Relaxed structures from a DFT study of these cases:
- a 2-atom Nb cluster on bare TiN(100)
- a single Nb adatom on bare TiN(100)
- a 3-atom Nb cluster on bare TiN(100)
- a 4-atom Nb cluster on bare TiN(100)
- a 5-atom Nb cluster on bare TiN(100)
- a 6-atom Nb cluster on bare TiN(100)

They can include metastable forms and reference structures, such as a clean host or a free molecule. Learned potentials proposed many of the starting structures, and made any amorphous part.

A slab (N52Nb4Ti52, net moment 1 μB), relaxed in PBEsol with the first 52 atoms held:
108
Lattice="10.77 0 0 0 10.77 0 0 0 24.9" pbc="T T F"
N 0 0 2
Ti 2.071 0.414 2
N 4.142 0.828 2
Ti 6.214 1.243 2
N 8.285 1.657 2
Ti 10.356 2.071 2
N 1.657 2.485 2
Ti 3.728 2.9 2
N 5.799 3.314 2
Ti 7.87 3.728 2
N 9.942 4.142 2
Ti 1.243 4.556 2
N 3.314 4.971 2
Ti 5.385 5.385 2
N 7.456 5.799 2
Ti 9.527 6.214 2
N 0.828 6.628 2
Ti 2.9 7.042 2
N 4.971 7.456 2
Ti 7.042 7.87 2
N 9.113 8.285 2
Ti 0.414 8.699 2
N 2.485 9.113 2
Ti 4.556 9.527 2
N 6.628 9.942 2
Ti 8.699 10.356 2
Ti 0 0 4.112
N 2.071 0.414 4.112
Ti 4.142 0.828 4.112
N 6.214 1.243 4.112
Ti 8.285 1.657 4.112
N 10.356 2.071 4.112
Ti 1.657 2.485 4.112
N 3.728 2.9 4.112
Ti 5.799 3.314 4.112
N 7.87 3.728 4.112
Ti 9.942 4.142 4.112
N 1.243 4.556 4.112
Ti 3.314 4.971 4.112
N 5.385 5.385 4.112
Ti 7.456 5.799 4.112
N 9.527 6.214 4.112
Ti 0.828 6.628 4.112
N 2.9 7.042 4.112
Ti 4.971 7.456 4.112
N 7.042 7.87 4.112
Ti 9.113 8.285 4.112
N 0.414 8.699 4.112
Ti 2.485 9.113 4.112
N 4.556 9.527 4.112
Ti 6.628 9.942 4.112
N 8.699 10.356 4.112
N 10.763 0.009 6.21
Ti 2.066 0.41 6.192
N 4.14 0.816 6.228
Ti 6.215 1.237 6.195
N 8.284 1.662 6.217
Ti 10.354 2.086 6.195
N 1.655 2.486 6.229
Ti 3.737 2.893 6.18
N 5.807 3.306 6.234
Ti 7.87 3.727 6.199
N 9.949 4.151 6.233
N 3.318 4.97 6.202
N 7.466 5.796 6.233
Ti 9.535 6.209 6.192
N 0.829 6.637 6.227
Ti 2.896 7.043 6.178
N 4.968 7.447 6.2
Ti 7.039 7.869 6.178
N 9.109 8.292 6.208
Ti 0.421 8.701 6.184
N 2.479 9.11 6.226
Ti 4.534 9.491 6.249
N 6.621 9.941 6.226
Ti 8.695 10.37 6.189
Ti 1.262 4.588 6.254
Ti 5.382 5.384 6.281
Ti 10.735 0.022 8.187
Ti 4.135 0.826 8.207
Ti 8.291 1.666 8.197
Ti 1.64 2.454 8.209
Ti 5.834 3.253 8.235
Ti 9.94 4.137 8.215
Ti 3.356 4.779 8.216
Ti 7.519 5.797 8.233
Ti 0.723 6.701 8.226
Ti 5.147 7.482 8.215
Ti 9.089 8.316 8.182
Ti 2.382 9.189 8.225
Ti 6.645 9.965 8.207
N 3.739 2.823 8.311
N 7.098 7.887 8.307
N 0.364 8.742 8.326
N 8.688 10.371 8.347
N 2.044 0.426 8.352
N 6.217 1.232 8.358
N 10.351 2.083 8.354
N 7.892 3.722 8.361
N 1.266 4.577 8.44
N 5.381 5.38 8.435
N 9.516 6.233 8.354
N 4.548 9.492 8.439
N 2.749 7.149 8.756
Nb 2.394 5.772 10.363
Nb 3.878 8.009 10.365
Nb 4.987 5.648 10.46
Nb 3.25 6.81 12.464

A slab (N52Nb5Ti52, net moment 3.2 μB), relaxed in r2SCAN+rVV10 with the first 52 atoms held:
109
Lattice="10.77 0 0 0 10.77 0 0 0 24.9" pbc="T T F"
N 0 0 2
Ti 2.071 0.414 2
N 4.142 0.828 2
Ti 6.214 1.243 2
N 8.285 1.657 2
Ti 10.356 2.071 2
N 1.657 2.485 2
Ti 3.728 2.9 2
N 5.799 3.314 2
Ti 7.87 3.728 2
N 9.942 4.142 2
Ti 1.243 4.556 2
N 3.314 4.971 2
Ti 5.385 5.385 2
N 7.456 5.799 2
Ti 9.527 6.214 2
N 0.828 6.628 2
Ti 2.9 7.042 2
N 4.971 7.456 2
Ti 7.042 7.87 2
N 9.113 8.285 2
Ti 0.414 8.699 2
N 2.485 9.113 2
Ti 4.556 9.527 2
N 6.628 9.942 2
Ti 8.699 10.356 2
Ti 0 0 4.112
N 2.071 0.414 4.112
Ti 4.142 0.828 4.112
N 6.214 1.243 4.112
Ti 8.285 1.657 4.112
N 10.356 2.071 4.112
Ti 1.657 2.485 4.112
N 3.728 2.9 4.112
Ti 5.799 3.314 4.112
N 7.87 3.728 4.112
Ti 9.942 4.142 4.112
N 1.243 4.556 4.112
Ti 3.314 4.971 4.112
N 5.385 5.385 4.112
Ti 7.456 5.799 4.112
N 9.527 6.214 4.112
Ti 0.828 6.628 4.112
N 2.9 7.042 4.112
Ti 4.971 7.456 4.112
N 7.042 7.87 4.112
Ti 9.113 8.285 4.112
N 0.414 8.699 4.112
Ti 2.485 9.113 4.112
N 4.556 9.527 4.112
Ti 6.628 9.942 4.112
N 8.699 10.356 4.112
Ti 2.079 0.42 6.205
Ti 10.347 2.083 6.209
N 1.65 2.481 6.24
N 5.8 3.315 6.205
N 3.313 4.977 6.242
Ti 9.532 6.203 6.212
Ti 2.899 7.036 6.201
N 4.975 7.461 6.248
Ti 7.048 7.869 6.211
N 9.115 8.287 6.232
Ti 0.411 8.686 6.202
N 2.484 9.11 6.23
Ti 4.562 9.537 6.216
Ti 8.687 10.362 6.209
N 10.766 10.764 6.23
N 4.141 0.825 6.255
Ti 6.202 1.261 6.299
N 8.28 1.656 6.264
Ti 3.717 2.897 6.263
Ti 7.886 3.733 6.268
N 9.95 4.143 6.261
Ti 1.25 4.55 6.32
Ti 5.389 5.376 6.294
N 7.46 5.803 6.264
N 0.832 6.625 6.256
N 6.627 9.946 6.252
Ti 9.123 8.305 8.229
Ti 2.475 9.1 8.225
Ti 0.002 10.728 8.223
Ti 4.094 0.728 8.316
Ti 8.353 1.585 8.333
N 10.35 2.019 8.348
Ti 1.579 2.383 8.317
N 3.708 2.892 8.267
Ti 5.798 3.317 8.278
N 7.898 3.737 8.318
Ti 9.958 4.171 8.32
Ti 3.312 5.072 8.334
Ti 7.503 5.896 8.332
Ti 0.817 6.693 8.296
N 2.913 7.084 8.348
Ti 4.963 7.53 8.251
Ti 6.645 9.897 8.255
N 2.049 0.38 8.367
N 6.201 1.241 8.416
N 1.256 4.545 8.36
N 5.391 5.411 8.416
N 9.533 6.245 8.353
N 7.053 7.891 8.397
N 0.414 8.696 8.387
N 4.552 9.52 8.401
N 8.705 10.344 8.386
Nb 3.661 2.984 10.299
Nb 7.753 3.703 10.361
Nb 1.507 4.421 10.356
Nb 6.113 1.852 10.472
Nb 5.486 4.874 10.472

A slab (N52Nb5Ti52, net moment 3.1 μB), relaxed in r2SCAN+rVV10 with the first 52 atoms held:
109
Lattice="10.77 0 0 0 10.77 0 0 0 24.9" pbc="T T F"
N 0 0 2
Ti 2.071 0.414 2
N 4.142 0.828 2
Ti 6.214 1.243 2
N 8.285 1.657 2
Ti 10.356 2.071 2
N 1.657 2.485 2
Ti 3.728 2.9 2
N 5.799 3.314 2
Ti 7.87 3.728 2
N 9.942 4.142 2
Ti 1.243 4.556 2
N 3.314 4.971 2
Ti 5.385 5.385 2
N 7.456 5.799 2
Ti 9.527 6.214 2
N 0.828 6.628 2
Ti 2.9 7.042 2
N 4.971 7.456 2
Ti 7.042 7.87 2
N 9.113 8.285 2
Ti 0.414 8.699 2
N 2.485 9.113 2
Ti 4.556 9.527 2
N 6.628 9.942 2
Ti 8.699 10.356 2
Ti 0 0 4.112
N 2.071 0.414 4.112
Ti 4.142 0.828 4.112
N 6.214 1.243 4.112
Ti 8.285 1.657 4.112
N 10.356 2.071 4.112
Ti 1.657 2.485 4.112
N 3.728 2.9 4.112
Ti 5.799 3.314 4.112
N 7.87 3.728 4.112
Ti 9.942 4.142 4.112
N 1.243 4.556 4.112
Ti 3.314 4.971 4.112
N 5.385 5.385 4.112
Ti 7.456 5.799 4.112
N 9.527 6.214 4.112
Ti 0.828 6.628 4.112
N 2.9 7.042 4.112
Ti 4.971 7.456 4.112
N 7.042 7.87 4.112
Ti 9.113 8.285 4.112
N 0.414 8.699 4.112
Ti 2.485 9.113 4.112
N 4.556 9.527 4.112
Ti 6.628 9.942 4.112
N 8.699 10.356 4.112
N 0.001 0.001 6.231
Ti 2.071 0.414 6.202
N 4.141 0.827 6.231
Ti 6.222 1.248 6.214
Ti 10.343 2.078 6.21
N 1.658 2.484 6.231
Ti 3.735 2.913 6.21
Ti 1.237 4.565 6.214
Ti 2.905 7.033 6.214
Ti 0.407 8.686 6.21
N 2.484 9.114 6.231
Ti 4.57 9.521 6.21
Ti 8.69 10.35 6.215
N 8.285 1.657 6.25
N 5.797 3.313 6.253
Ti 7.867 3.736 6.305
N 9.943 4.14 6.253
N 3.314 4.97 6.25
Ti 5.393 5.389 6.305
N 7.456 5.799 6.25
Ti 9.519 6.21 6.304
N 0.829 6.628 6.25
N 4.97 7.458 6.253
Ti 7.046 7.862 6.305
N 9.115 8.286 6.253
N 6.627 9.942 6.25
Ti 0.022 0.016 8.224
Ti 4.121 0.812 8.224
Ti 1.673 2.464 8.224
Ti 2.469 9.135 8.224
Ti 8.306 1.602 8.297
Ti 5.739 3.227 8.332
N 7.871 3.716 8.32
Ti 10.028 4.082 8.332
Ti 3.259 4.949 8.296
N 5.372 5.384 8.321
N 9.54 6.214 8.32
Ti 0.884 6.649 8.296
Ti 4.884 7.517 8.332
N 7.041 7.883 8.321
Ti 9.174 8.371 8.332
Ti 6.606 9.997 8.296
N 2.071 0.414 8.372
N 6.193 1.228 8.382
N 10.384 2.055 8.371
N 3.712 2.871 8.371
N 1.258 4.536 8.382
Ti 7.456 5.799 8.414
N 2.885 7.063 8.382
N 0.43 8.727 8.371
N 4.528 9.543 8.371
N 8.72 10.371 8.382
Nb 7.872 3.677 10.356
Nb 5.334 5.383 10.356
Nb 9.578 6.215 10.356
Nb 7.04 7.921 10.356
Nb 7.456 5.799 11.572

A slab (N52Nb5Ti52, net moment 2.9 μB), relaxed in r2SCAN+rVV10 with the first 52 atoms held:
109
Lattice="10.77 0 0 0 10.77 0 0 0 24.9" pbc="T T F"
N 0 0 2
Ti 2.071 0.414 2
N 4.142 0.828 2
Ti 6.214 1.243 2
N 8.285 1.657 2
Ti 10.356 2.071 2
N 1.657 2.485 2
Ti 3.728 2.9 2
N 5.799 3.314 2
Ti 7.87 3.728 2
N 9.942 4.142 2
Ti 1.243 4.556 2
N 3.314 4.971 2
Ti 5.385 5.385 2
N 7.456 5.799 2
Ti 9.527 6.214 2
N 0.828 6.628 2
Ti 2.9 7.042 2
N 4.971 7.456 2
Ti 7.042 7.87 2
N 9.113 8.285 2
Ti 0.414 8.699 2
N 2.485 9.113 2
Ti 4.556 9.527 2
N 6.628 9.942 2
Ti 8.699 10.356 2
Ti 0 0 4.112
N 2.071 0.414 4.112
Ti 4.142 0.828 4.112
N 6.214 1.243 4.112
Ti 8.285 1.657 4.112
N 10.356 2.071 4.112
Ti 1.657 2.485 4.112
N 3.728 2.9 4.112
Ti 5.799 3.314 4.112
N 7.87 3.728 4.112
Ti 9.942 4.142 4.112
N 1.243 4.556 4.112
Ti 3.314 4.971 4.112
N 5.385 5.385 4.112
Ti 7.456 5.799 4.112
N 9.527 6.214 4.112
Ti 0.828 6.628 4.112
N 2.9 7.042 4.112
Ti 4.971 7.456 4.112
N 7.042 7.87 4.112
Ti 9.113 8.285 4.112
N 0.414 8.699 4.112
Ti 2.485 9.113 4.112
N 4.556 9.527 4.112
Ti 6.628 9.942 4.112
N 8.699 10.356 4.112
N 0.001 0.002 6.245
Ti 2.079 0.41 6.214
Ti 10.35 2.066 6.209
N 1.658 2.488 6.231
Ti 3.737 2.892 6.215
N 5.801 3.312 6.248
Ti 7.868 3.72 6.218
N 9.941 4.146 6.231
Ti 1.243 4.557 6.201
N 3.314 4.967 6.231
Ti 5.388 5.393 6.218
N 7.454 5.801 6.248
Ti 9.519 6.222 6.215
N 0.828 6.625 6.23
Ti 2.906 7.047 6.209
Ti 0.407 8.703 6.214
N 2.484 9.111 6.244
N 6.628 9.941 6.212
N 4.142 0.828 6.256
Ti 6.219 1.222 6.293
N 8.287 1.658 6.256
N 4.969 7.455 6.257
Ti 7.037 7.891 6.293
N 9.113 8.285 6.256
Ti 4.55 9.526 6.288
Ti 8.705 10.357 6.288
Ti 1.637 2.514 8.226
Ti 5.784 3.362 8.249
Ti 9.961 4.168 8.227
Ti 3.294 4.945 8.227
Ti 7.472 5.751 8.249
Ti 0.848 6.599 8.226
Ti 0.071 0.032 8.268
Ti 4.045 0.903 8.315
Ti 8.351 1.766 8.316
Ti 4.905 7.347 8.316
Ti 9.21 8.21 8.315
Ti 2.415 9.081 8.268
Ti 6.628 9.941 8.297
N 2.056 0.436 8.383
N 6.213 1.259 8.406
N 10.376 2.103 8.366
N 3.715 2.912 8.388
N 7.88 3.744 8.395
N 1.243 4.556 8.373
N 5.375 5.369 8.395
N 9.54 6.201 8.388
N 2.879 7.011 8.366
N 7.042 7.854 8.408
N 0.429 8.677 8.383
N 4.52 9.519 8.35
N 8.736 10.364 8.35
Nb 4.619 9.545 10.384
Nb 8.636 10.339 10.384
Nb 6.321 0.719 10.476
Nb 6.934 8.395 10.477
Nb 6.628 9.944 12.532

A slab (N52Nb5Ti52, net moment 2.2 μB), relaxed in RPBE with the first 52 atoms held:
109
Lattice="10.77 0 0 0 10.77 0 0 0 24.9" pbc="T T F"
N 0 0 2
Ti 2.071 0.414 2
N 4.142 0.828 2
Ti 6.214 1.243 2
N 8.285 1.657 2
Ti 10.356 2.071 2
N 1.657 2.485 2
Ti 3.728 2.9 2
N 5.799 3.314 2
Ti 7.87 3.728 2
N 9.942 4.142 2
Ti 1.243 4.556 2
N 3.314 4.971 2
Ti 5.385 5.385 2
N 7.456 5.799 2
Ti 9.527 6.214 2
N 0.828 6.628 2
Ti 2.9 7.042 2
N 4.971 7.456 2
Ti 7.042 7.87 2
N 9.113 8.285 2
Ti 0.414 8.699 2
N 2.485 9.113 2
Ti 4.556 9.527 2
N 6.628 9.942 2
Ti 8.699 10.356 2
Ti 0 0 4.112
N 2.071 0.414 4.112
Ti 4.142 0.828 4.112
N 6.214 1.243 4.112
Ti 8.285 1.657 4.112
N 10.356 2.071 4.112
Ti 1.657 2.485 4.112
N 3.728 2.9 4.112
Ti 5.799 3.314 4.112
N 7.87 3.728 4.112
Ti 9.942 4.142 4.112
N 1.243 4.556 4.112
Ti 3.314 4.971 4.112
N 5.385 5.385 4.112
Ti 7.456 5.799 4.112
N 9.527 6.214 4.112
Ti 0.828 6.628 4.112
N 2.9 7.042 4.112
Ti 4.971 7.456 4.112
N 7.042 7.87 4.112
Ti 9.113 8.285 4.112
N 0.414 8.699 4.112
Ti 2.485 9.113 4.112
N 4.556 9.527 4.112
Ti 6.628 9.942 4.112
N 8.699 10.356 4.112
Ti 2.077 0.419 6.246
Ti 2.9 7.036 6.245
Ti 0.411 8.687 6.24
N 4.141 0.826 6.295
Ti 6.203 1.259 6.349
N 8.279 1.655 6.305
Ti 10.346 2.079 6.253
N 1.65 2.482 6.282
Ti 3.717 2.9 6.312
N 5.8 3.315 6.253
Ti 7.886 3.731 6.312
N 9.95 4.143 6.3
N 3.314 4.976 6.285
Ti 5.389 5.377 6.341
N 7.459 5.803 6.307
Ti 9.532 6.208 6.257
N 0.833 6.625 6.295
N 4.976 7.459 6.285
Ti 7.048 7.871 6.256
N 9.115 8.286 6.266
N 2.485 9.111 6.264
Ti 4.562 9.536 6.261
N 6.626 9.947 6.29
Ti 8.689 10.359 6.251
N 10.765 10.764 6.265
Ti 1.249 4.551 6.375
Ti 4.965 7.529 8.313
Ti 9.123 8.303 8.293
Ti 2.477 9.099 8.287
Ti 6.644 9.896 8.32
Ti 0.002 10.73 8.286
Ti 4.094 0.725 8.376
Ti 8.351 1.583 8.399
N 10.345 2.019 8.438
Ti 1.573 2.388 8.389
N 3.709 2.892 8.352
Ti 5.801 3.319 8.352
N 7.897 3.736 8.406
Ti 9.957 4.172 8.381
N 1.26 4.546 8.445
Ti 3.316 5.073 8.404
Ti 7.505 5.896 8.398
N 9.536 6.245 8.448
Ti 0.819 6.692 8.358
N 2.914 7.086 8.438
N 2.048 0.38 8.456
N 6.199 1.241 8.521
N 5.393 5.411 8.526
N 7.054 7.891 8.489
N 0.415 8.697 8.474
N 4.553 9.519 8.493
N 8.705 10.341 8.475
Nb 3.648 2.97 10.4
Nb 7.781 3.69 10.467
Nb 1.511 4.434 10.452
Nb 6.126 1.846 10.594
Nb 5.474 4.863 10.595

A slab (N52Nb5Ti52, net moment 1 μB), relaxed in PBEsol with the first 52 atoms held:
109
Lattice="10.77 0 0 0 10.77 0 0 0 24.9" pbc="T T F"
N 0 0 2
Ti 2.071 0.414 2
N 4.142 0.828 2
Ti 6.214 1.243 2
N 8.285 1.657 2
Ti 10.356 2.071 2
N 1.657 2.485 2
Ti 3.728 2.9 2
N 5.799 3.314 2
Ti 7.87 3.728 2
N 9.942 4.142 2
Ti 1.243 4.556 2
N 3.314 4.971 2
Ti 5.385 5.385 2
N 7.456 5.799 2
Ti 9.527 6.214 2
N 0.828 6.628 2
Ti 2.9 7.042 2
N 4.971 7.456 2
Ti 7.042 7.87 2
N 9.113 8.285 2
Ti 0.414 8.699 2
N 2.485 9.113 2
Ti 4.556 9.527 2
N 6.628 9.942 2
Ti 8.699 10.356 2
Ti 0 0 4.112
N 2.071 0.414 4.112
Ti 4.142 0.828 4.112
N 6.214 1.243 4.112
Ti 8.285 1.657 4.112
N 10.356 2.071 4.112
Ti 1.657 2.485 4.112
N 3.728 2.9 4.112
Ti 5.799 3.314 4.112
N 7.87 3.728 4.112
Ti 9.942 4.142 4.112
N 1.243 4.556 4.112
Ti 3.314 4.971 4.112
N 5.385 5.385 4.112
Ti 7.456 5.799 4.112
N 9.527 6.214 4.112
Ti 0.828 6.628 4.112
N 2.9 7.042 4.112
Ti 4.971 7.456 4.112
N 7.042 7.87 4.112
Ti 9.113 8.285 4.112
N 0.414 8.699 4.112
Ti 2.485 9.113 4.112
N 4.556 9.527 4.112
Ti 6.628 9.942 4.112
N 8.699 10.356 4.112
Ti 2.077 0.42 6.187
N 4.139 0.823 6.232
N 8.281 1.652 6.241
Ti 10.345 2.082 6.195
N 1.648 2.479 6.224
Ti 3.717 2.901 6.233
N 5.801 3.315 6.182
Ti 7.887 3.73 6.24
N 9.949 4.144 6.239
N 3.314 4.978 6.216
N 7.461 5.805 6.244
Ti 9.533 6.207 6.195
N 0.833 6.626 6.236
Ti 2.901 7.036 6.187
N 4.976 7.462 6.226
Ti 7.048 7.872 6.193
N 9.115 8.287 6.211
Ti 0.412 8.686 6.181
N 2.483 9.111 6.208
Ti 4.561 9.536 6.196
N 6.627 9.945 6.231
Ti 8.689 10.359 6.189
N 10.766 10.764 6.211
Ti 6.203 1.258 6.276
Ti 1.25 4.548 6.294
Ti 5.389 5.377 6.268
N 3.712 2.889 8.234
Ti 5.796 3.321 8.222
Ti 0.819 6.686 8.249
Ti 4.965 7.531 8.213
Ti 9.123 8.301 8.193
Ti 2.477 9.096 8.188
Ti 6.645 9.893 8.217
Ti 0.003 10.733 8.188
N 2.048 0.382 8.342
Ti 4.094 0.719 8.258
Ti 8.354 1.581 8.284
N 10.342 2.017 8.332
Ti 1.568 2.393 8.28
N 7.894 3.736 8.291
Ti 9.957 4.172 8.264
N 1.267 4.544 8.333
Ti 3.322 5.08 8.279
Ti 7.505 5.898 8.28
N 9.536 6.243 8.34
N 2.916 7.09 8.328
N 6.197 1.249 8.398
N 5.394 5.405 8.401
N 7.055 7.891 8.368
N 0.416 8.695 8.352
N 4.554 9.519 8.371
N 8.705 10.34 8.355
Nb 3.659 2.973 10.236
Nb 7.757 3.672 10.302
Nb 1.6 4.459 10.29
Nb 6.13 1.852 10.414
Nb 5.456 4.846 10.418

A slab (N52Nb5Ti52, net moment 1.8 μB), relaxed in RPBE with the first 52 atoms held:
109
Lattice="10.77 0 0 0 10.77 0 0 0 24.9" pbc="T T F"
N 0 0 2
Ti 2.071 0.414 2
N 4.142 0.828 2
Ti 6.214 1.243 2
N 8.285 1.657 2
Ti 10.356 2.071 2
N 1.657 2.485 2
Ti 3.728 2.9 2
N 5.799 3.314 2
Ti 7.87 3.728 2
N 9.942 4.142 2
Ti 1.243 4.556 2
N 3.314 4.971 2
Ti 5.385 5.385 2
N 7.456 5.799 2
Ti 9.527 6.214 2
N 0.828 6.628 2
Ti 2.9 7.042 2
N 4.971 7.456 2
Ti 7.042 7.87 2
N 9.113 8.285 2
Ti 0.414 8.699 2
N 2.485 9.113 2
Ti 4.556 9.527 2
N 6.628 9.942 2
Ti 8.699 10.356 2
Ti 0 0 4.112
N 2.071 0.414 4.112
Ti 4.142 0.828 4.112
N 6.214 1.243 4.112
Ti 8.285 1.657 4.112
N 10.356 2.071 4.112
Ti 1.657 2.485 4.112
N 3.728 2.9 4.112
Ti 5.799 3.314 4.112
N 7.87 3.728 4.112
Ti 9.942 4.142 4.112
N 1.243 4.556 4.112
Ti 3.314 4.971 4.112
N 5.385 5.385 4.112
Ti 7.456 5.799 4.112
N 9.527 6.214 4.112
Ti 0.828 6.628 4.112
N 2.9 7.042 4.112
Ti 4.971 7.456 4.112
N 7.042 7.87 4.112
Ti 9.113 8.285 4.112
N 0.414 8.699 4.112
Ti 2.485 9.113 4.112
N 4.556 9.527 4.112
Ti 6.628 9.942 4.112
N 8.699 10.356 4.112
Ti 1.243 4.557 6.243
N 0.002 0.003 6.278
Ti 2.081 0.415 6.257
N 4.145 0.827 6.299
Ti 6.218 1.222 6.349
N 8.285 1.657 6.3
Ti 10.348 2.071 6.253
N 1.658 2.488 6.265
Ti 3.737 2.892 6.261
N 5.801 3.312 6.288
Ti 7.869 3.72 6.264
N 9.941 4.146 6.267
N 3.315 4.967 6.267
Ti 5.387 5.394 6.264
N 7.454 5.802 6.288
Ti 9.518 6.221 6.261
N 0.828 6.625 6.265
Ti 2.907 7.043 6.253
N 4.971 7.456 6.3
Ti 7.037 7.891 6.349
N 9.111 8.286 6.299
Ti 0.405 8.698 6.257
N 2.483 9.11 6.278
Ti 4.555 9.526 6.348
N 6.628 9.941 6.261
Ti 8.7 10.357 6.348
Ti 0.074 0.032 8.309
Ti 1.639 2.512 8.289
Ti 5.786 3.359 8.316
Ti 9.96 4.166 8.292
Ti 3.296 4.947 8.292
Ti 7.47 5.754 8.316
Ti 0.847 6.601 8.289
Ti 2.412 9.081 8.309
Ti 4.048 0.901 8.386
Ti 8.35 1.762 8.387
Ti 4.905 7.351 8.387
Ti 9.208 8.212 8.386
Ti 6.628 9.941 8.379
N 2.055 0.432 8.473
N 6.213 1.258 8.509
N 10.38 2.1 8.46
N 3.714 2.914 8.481
N 7.881 3.745 8.488
N 1.243 4.556 8.458
N 5.375 5.368 8.488
N 9.541 6.199 8.481
N 2.876 7.013 8.46
N 7.043 7.855 8.509
N 0.43 8.681 8.473
N 4.515 9.518 8.458
N 8.74 10.365 8.458
Nb 4.62 9.545 10.512
Nb 8.636 10.338 10.512
Nb 6.32 0.721 10.61
Nb 6.935 8.393 10.611
Nb 6.628 9.942 12.687

A slab (N52Nb5Ti52, net moment 1.6 μB), relaxed in PBEsol with the first 52 atoms held:
109
Lattice="10.77 0 0 0 10.77 0 0 0 24.9" pbc="T T F"
N 0 0 2
Ti 2.071 0.414 2
N 4.142 0.828 2
Ti 6.214 1.243 2
N 8.285 1.657 2
Ti 10.356 2.071 2
N 1.657 2.485 2
Ti 3.728 2.9 2
N 5.799 3.314 2
Ti 7.87 3.728 2
N 9.942 4.142 2
Ti 1.243 4.556 2
N 3.314 4.971 2
Ti 5.385 5.385 2
N 7.456 5.799 2
Ti 9.527 6.214 2
N 0.828 6.628 2
Ti 2.9 7.042 2
N 4.971 7.456 2
Ti 7.042 7.87 2
N 9.113 8.285 2
Ti 0.414 8.699 2
N 2.485 9.113 2
Ti 4.556 9.527 2
N 6.628 9.942 2
Ti 8.699 10.356 2
Ti 0 0 4.112
N 2.071 0.414 4.112
Ti 4.142 0.828 4.112
N 6.214 1.243 4.112
Ti 8.285 1.657 4.112
N 10.356 2.071 4.112
Ti 1.657 2.485 4.112
N 3.728 2.9 4.112
Ti 5.799 3.314 4.112
N 7.87 3.728 4.112
Ti 9.942 4.142 4.112
N 1.243 4.556 4.112
Ti 3.314 4.971 4.112
N 5.385 5.385 4.112
Ti 7.456 5.799 4.112
N 9.527 6.214 4.112
Ti 0.828 6.628 4.112
N 2.9 7.042 4.112
Ti 4.971 7.456 4.112
N 7.042 7.87 4.112
Ti 9.113 8.285 4.112
N 0.414 8.699 4.112
Ti 2.485 9.113 4.112
N 4.556 9.527 4.112
Ti 6.628 9.942 4.112
N 8.699 10.356 4.112
N 0.004 0.003 6.218
Ti 2.082 0.414 6.195
N 4.142 0.829 6.235
N 8.286 1.659 6.236
Ti 10.349 2.069 6.191
N 1.658 2.489 6.21
Ti 3.737 2.893 6.197
N 5.801 3.313 6.229
Ti 7.868 3.72 6.198
N 9.941 4.146 6.211
Ti 1.243 4.557 6.183
N 3.314 4.967 6.211
Ti 5.387 5.393 6.198
N 7.454 5.8 6.229
Ti 9.518 6.22 6.197
N 0.828 6.625 6.21
Ti 2.907 7.044 6.191
N 4.969 7.454 6.236
N 9.113 8.284 6.235
Ti 0.404 8.699 6.195
N 2.481 9.11 6.218
N 6.628 9.941 6.189
Ti 6.218 1.224 6.268
Ti 7.037 7.89 6.268
Ti 4.554 9.526 6.263
Ti 8.701 10.357 6.263
Ti 0.076 0.031 8.205
Ti 1.638 2.51 8.189
Ti 5.786 3.361 8.212
Ti 9.96 4.167 8.192
Ti 3.296 4.946 8.192
Ti 7.47 5.753 8.212
Ti 0.848 6.603 8.189
Ti 2.41 9.082 8.205
Ti 6.628 9.941 8.247
Ti 4.043 0.903 8.269
Ti 8.352 1.766 8.269
N 10.379 2.1 8.346
N 1.243 4.556 8.34
N 2.877 7.013 8.346
Ti 4.903 7.347 8.269
Ti 9.212 8.21 8.269
N 4.516 9.518 8.332
N 8.739 10.365 8.332
N 2.056 0.432 8.357
N 6.214 1.252 8.384
N 3.714 2.913 8.36
N 7.881 3.744 8.366
N 5.375 5.369 8.366
N 9.541 6.2 8.36
N 7.041 7.861 8.384
N 0.43 8.681 8.357
Nb 4.637 9.549 10.344
Nb 8.618 10.334 10.344
Nb 6.323 0.707 10.426
Nb 6.932 8.406 10.427
Nb 6.628 9.942 12.458
